Relaxed structures: P63/mmc Nb2GaC(10-10) on I41/amd YPO4(100)

2 cells of Nb2GaC(10-10) on 2 of YPO4(100), with [1-210] along [001]; the film is strained by +1.3% and −3.7% in the plane and +1.1% along its normal. The learned potential PET-MAD placed the film on the substrate, for up to three pairs of terminations. DFT then relaxed up to 6 Å on each side of the interface, with the rest of the substrate held and the rest of the film rigid, and the same atoms of each slab alone.

The interface (20 C, 20 Ga, 40 Nb, 96 O, 24 P and 24 Y atoms), relaxed in r2SCAN+rVV10:
224
Lattice="6.0219 0 0 0 13.7222 0 0 0 48" pbc="T T F"
O 5.505 0 6.552
O 5.03 3.429 6.553
O 5.505 6.861 6.552
O 5.03 10.29 6.553
P 4.497 0 7.674
O 3.492 1.186 7.663
O 1.023 2.244 7.663
P 0.017 3.431 7.673
O 1.021 4.618 7.659
O 3.493 5.674 7.661
P 4.497 6.861 7.674
O 3.492 8.048 7.663
O 1.023 9.105 7.663
P 0.017 10.291 7.673
O 1.021 11.479 7.659
O 3.493 12.535 7.661
Y 1.41 0 7.794
Y 3.103 3.431 7.796
Y 1.41 6.861 7.794
Y 3.103 10.292 7.796
O 5.389 -0.001 8.962
O 5.149 3.432 8.962
O 5.389 6.86 8.962
O 5.149 10.293 8.962
O 2.481 3.433 9.98
O 2.033 6.859 9.98
O 2.481 10.294 9.98
O 2.033 13.721 9.98
P 3.001 0 11.18
Y 6.004 0.001 11.177
O 3.956 1.206 11.182
O 0.559 2.226 11.182
P 1.514 3.431 11.181
Y 4.534 3.432 11.176
O 0.558 4.636 11.184
O 3.958 5.656 11.183
P 3.001 6.861 11.18
Y 6.004 6.862 11.177
O 3.956 8.067 11.182
O 0.559 9.087 11.182
P 1.514 10.292 11.181
Y 4.534 10.293 11.176
O 0.558 11.497 11.184
O 3.958 12.517 11.183
O 2.054 0 12.391
O 2.462 3.431 12.391
O 2.054 6.861 12.391
O 2.462 10.292 12.391
O 5.473 0 13.414
O 5.065 3.431 13.414
O 5.473 6.861 13.414
O 5.065 10.292 13.414
Y 1.505 0 14.618
P 4.516 0 14.618
O 3.56 1.204 14.618
O 0.956 2.227 14.618
P 0 3.431 14.618
Y 3.011 3.431 14.618
O 0.956 4.634 14.618
O 3.56 5.658 14.618
Y 1.505 6.861 14.618
P 4.516 6.861 14.618
O 3.56 8.065 14.618
O 0.956 9.088 14.618
P 0 10.292 14.618
Y 3.011 10.292 14.618
O 0.956 11.495 14.618
O 3.56 12.519 14.618
O 5.473 0 15.821
O 5.065 3.431 15.821
O 5.473 6.861 15.821
O 5.065 10.292 15.821
O 2.054 0 16.845
O 2.462 3.431 16.845
O 2.054 6.861 16.845
O 2.462 10.292 16.845
Y 0 0 18.048
P 3.011 0 18.048
O 3.967 1.204 18.048
O 0.549 2.227 18.048
P 1.505 3.431 18.048
Y 4.516 3.431 18.048
O 0.549 4.634 18.048
O 3.967 5.658 18.048
Y 0 6.861 18.048
P 3.011 6.861 18.048
O 3.967 8.065 18.048
O 0.549 9.088 18.048
P 1.505 10.292 18.048
Y 4.516 10.292 18.048
O 0.549 11.495 18.048
O 3.967 12.519 18.048
O 2.054 0 19.252
O 2.462 3.431 19.252
O 2.054 6.861 19.252
O 2.462 10.292 19.252
O 5.473 0 20.275
O 5.065 3.431 20.275
O 5.473 6.861 20.275
O 5.065 10.292 20.275
Y 1.484 0.001 21.442
P 4.514 0.004 21.483
O 3.546 1.201 21.459
O 0.962 2.235 21.468
Y 3.013 3.426 21.462
P 6.016 3.43 21.487
O 0.948 4.641 21.493
O 3.579 5.657 21.504
Y 1.53 6.855 21.497
P 4.533 6.866 21.494
O 3.565 8.064 21.485
O 0.958 9.072 21.475
Y 2.996 10.288 21.504
P 6.006 10.267 21.497
O 0.94 11.475 21.532
O 3.564 12.511 21.483
O 5.486 0.041 22.669
O 5.048 3.414 22.685
O 5.498 6.886 22.705
O 5.04 10.213 22.702
O 2.02 0.001 23.613
O 2.431 3.455 23.676
O 2.137 6.879 23.752
O 2.415 10.149 23.797
O 4.05 12.446 24.56
P 3.057 13.596 24.731
O 3.948 1.124 24.849
O 0.522 2.189 24.828
P 1.433 3.418 24.843
Y 4.44 3.377 24.932
O 0.453 4.598 24.888
Y 0.083 6.852 24.922
O 0.464 11.453 24.857
Y 0.036 13.667 24.934
O 4.037 5.647 25.015
P 3.025 6.827 25.039
P 1.483 10.31 25.025
Y 4.461 10.264 24.95
O 4.02 8.029 25.12
O 0.527 9.101 25.202
O 2.396 3.457 26.045
O 2.161 13.364 25.951
O 2.012 6.768 26.162
O 2.458 10.565 26.188
Ga 4.05 0.973 27.712
Nb 2.481 12.294 27.928
Ga 1.031 0.979 27.955
Nb 2.513 3.293 28.146
Nb 5.507 3.185 28.392
Nb 5.48 12.518 28.378
C 0.999 4.564 28.936
C 4.013 4.58 28.934
C 0.995 11.13 28.906
C 3.983 11.099 28.874
Nb 2.507 5.675 29.93
Nb 2.493 10.017 29.923
Nb 5.509 10.013 29.937
Nb 5.521 5.687 29.97
Ga 2.581 0.985 30.111
Ga 5.458 0.982 30.139
Nb 1.014 3.192 30.821
Nb 4.014 3.226 30.841
Ga 3.997 7.85 30.789
Ga 1.005 7.852 30.79
Nb 1.022 12.49 30.777
Nb 4 12.458 30.786
C 2.502 4.482 31.735
C 5.525 4.465 31.74
C 2.497 11.214 31.722
C 5.522 11.238 31.717
Ga 1.007 0.977 32.622
Ga 4.007 0.976 32.646
Nb 1.002 5.687 32.674
Nb 4.006 5.689 32.68
Nb 0.998 10.009 32.668
Nb 4.007 10.006 32.667
Nb 2.507 3.18 33.519
Nb 5.518 3.18 33.519
Nb 2.506 12.507 33.523
Nb 5.517 12.507 33.523
Ga 2.507 7.845 33.561
Ga 5.518 7.845 33.561
C 0.999 4.412 34.444
C 4.01 4.412 34.444
C 1.002 11.275 34.446
C 4.013 11.275 34.446
Ga 2.506 0.983 35.327
Ga 5.517 0.983 35.327
Nb 2.504 5.646 35.369
Nb 5.514 5.646 35.369
Nb 2.509 10.041 35.368
Nb 5.52 10.041 35.368
Nb 0.999 3.142 36.232
Nb 4.01 3.142 36.232
Nb 1 12.545 36.236
Nb 4.011 12.545 36.236
Ga 0.998 7.844 36.27
Ga 4.009 7.844 36.27
C 2.504 4.367 37.146
C 5.515 4.367 37.146
C 2.507 11.32 37.148
C 5.518 11.32 37.148
Nb 1.004 10.039 38.046
Nb 4.015 10.039 38.046
Ga 1 0.982 38.112
Ga 4.011 0.982 38.112
Nb 1.001 5.648 38.051
Nb 4.011 5.648 38.051
Ga 2.506 7.841 38.884
Ga 5.517 7.841 38.884
Nb 2.506 3.221 38.964
Nb 5.516 3.221 38.964
Nb 2.506 12.456 38.972
Nb 5.517 12.456 38.972
C 0.999 4.306 40.002
C 4.01 4.306 40.002
C 0.999 11.365 40.004
C 4.01 11.365 40.004
Nb 2.506 5.679 40.57
Nb 5.516 5.679 40.57
Nb 2.507 9.994 40.571
Nb 5.518 9.994 40.571
Ga 1.006 7.834 41.486
Ga 4.016 7.834 41.486

The strained slab of P63/mmc Nb2GaC(10-10) alone (20 C, 20 Ga and 40 Nb atoms), relaxed in r2SCAN+rVV10:
80
Lattice="6.0219 0 0 0 13.7222 0 0 0 28" pbc="T T F"
Ga 1.006 0.964 6.901
Ga 4.017 0.964 6.901
Nb 2.511 3.11 7.839
Nb 5.522 3.109 7.839
Nb 2.511 12.54 7.841
Nb 5.523 12.54 7.841
C 1.006 4.483 8.44
C 4.017 4.484 8.439
C 1.006 11.166 8.439
C 4.017 11.166 8.439
Ga 2.511 0.965 9.522
Ga 5.522 0.965 9.522
Nb 2.512 5.608 9.456
Nb 5.522 5.608 9.456
Nb 2.512 10.044 9.457
Nb 5.523 10.044 9.457
Ga 1.005 7.826 10.28
Ga 4.018 7.826 10.28
Nb 1.006 3.19 10.384
Nb 4.016 3.19 10.384
Nb 1.006 12.462 10.386
Nb 4.017 12.462 10.386
C 2.511 4.453 11.284
C 5.522 4.453 11.285
C 2.512 11.199 11.287
C 5.522 11.2 11.287
Ga 1.006 0.964 12.111
Ga 4.017 0.964 12.111
Nb 1.006 5.667 12.216
Nb 4.016 5.667 12.216
Nb 1.006 9.984 12.216
Nb 4.017 9.984 12.216
Nb 2.512 3.162 13.075
Nb 5.523 3.162 13.075
Ga 2.512 7.827 13.117
Ga 5.523 7.827 13.117
Nb 2.511 12.489 13.079
Nb 5.522 12.489 13.079
C 1.004 4.393 14
C 4.015 4.393 14
C 1.007 11.257 14.002
C 4.018 11.257 14.002
Ga 2.511 0.965 14.883
Ga 5.522 0.965 14.883
Nb 2.509 5.628 14.925
Nb 5.52 5.628 14.925
Nb 2.514 10.023 14.924
Nb 5.525 10.023 14.924
Nb 1.005 3.124 15.788
Nb 4.016 3.124 15.788
Ga 1.003 7.825 15.826
Ga 4.014 7.825 15.826
Nb 1.005 12.527 15.792
Nb 4.016 12.527 15.792
C 2.51 4.348 16.702
C 5.52 4.348 16.702
C 2.512 11.302 16.704
C 5.523 11.302 16.704
Nb 1.006 5.63 17.607
Nb 4.017 5.63 17.607
Nb 1.01 10.021 17.602
Nb 4.021 10.021 17.602
Ga 1.006 0.964 17.669
Ga 4.017 0.964 17.669
Ga 2.511 7.823 18.44
Ga 5.522 7.823 18.44
Nb 2.511 3.203 18.52
Nb 5.522 3.203 18.52
Nb 2.511 12.437 18.528
Nb 5.522 12.437 18.528
C 1.004 4.288 19.558
C 4.015 4.288 19.558
C 1.004 11.346 19.56
C 4.015 11.346 19.56
Nb 2.511 5.661 20.126
Nb 5.522 5.661 20.126
Nb 2.512 9.976 20.127
Nb 5.523 9.976 20.127
Ga 1.011 7.816 21.043
Ga 4.022 7.816 21.043
